Relaxed surfaces of YC2 (I4/mmm)

Miller indices refer to the conventional cell with roughly a = 3.7 Å, c = 6.2 Å. A slab's termination, or an adsorbate's site, needn't be the most stable one. Unless it was free, the lattice is the bulk crystal's, which may come from another functional.

A (001) slab with Y2 beyond the crystal's formula (16 C and 10 Y atoms), relaxed in r2SCAN:
26
Lattice="3.6755 0 0 0 7.351 0 0 0 28.9638" pbc="T T F"
C 0.474 0.44 8.292
C 3.201 6.913 8.294
Y 2.238 1.888 8.442
Y 1.436 5.464 8.441
C 1.908 1.872 10.746
C 1.767 5.479 10.746
Y 0 0 11.335
Y 0 3.675 11.586
C 1.836 1.857 12.056
C 1.84 5.494 12.055
C 0 -0.001 13.717
C 0 3.675 13.957
Y 1.84 1.837 14.482
Y 1.836 5.513 14.482
C 0 0 15.007
C 0 3.675 15.247
C 1.836 1.818 16.909
C 1.84 5.532 16.908
Y 0 -0.001 17.378
Y 0 3.675 17.629
C 1.909 1.803 18.218
C 1.767 5.547 18.217
Y 2.239 1.789 20.523
Y 1.437 5.564 20.522
C 0.475 3.237 20.67
C 3.202 4.115 20.671

A (001) slab with Y3 beyond the crystal's formula (18 C and 12 Y atoms), relaxed in r2SCAN:
30
Lattice="3.6755 0 0 0 7.351 0 0 0 30.7638" pbc="T T F"
Y 0 3.873 7.793
Y 0 7.062 7.838
C 1.838 5.467 7.905
C 0 3.593 10.084
C 0 7.303 10.14
Y 1.838 5.452 10.644
Y 1.838 1.776 10.937
C 0 3.602 11.387
C 0 7.32 11.446
C 1.838 5.48 13.11
C 1.838 1.806 13.252
Y 0 0.011 13.842
Y 0 3.623 13.791
C 1.838 5.526 14.395
C 1.838 1.809 14.551
C 0 3.705 16.213
C 0 7.339 16.369
Y 1.838 5.502 16.922
Y 1.838 1.891 16.973
C 0 3.707 17.511
C 0 0.033 17.654
C 1.838 5.545 19.317
C 1.838 1.912 19.377
Y 0 3.737 19.827
Y 0 0.061 20.12
C 1.838 5.561 20.624
C 1.838 1.92 20.68
C 0 0.047 22.858
Y 1.838 5.802 22.926
Y 1.838 1.64 22.971

A (001) slab (10 C and 5 Y atoms), relaxed in r2SCAN:
15
Lattice="3.6755 0 0 0 3.6755 0 0 0 28.9638" pbc="T T F"
C 0 0 7.668
Y 1.838 1.838 8.388
C 0 0 8.956
C 1.838 1.838 10.735
Y 0 0 11.389
C 1.838 1.838 12.034
C 0 0 13.837
Y 1.838 1.838 14.482
C 0 0 15.127
C 1.838 1.838 16.929
Y 0 0 17.575
C 1.838 1.838 18.228
C 0 0 20.008
Y 1.838 1.838 20.576
C 0 0 21.296
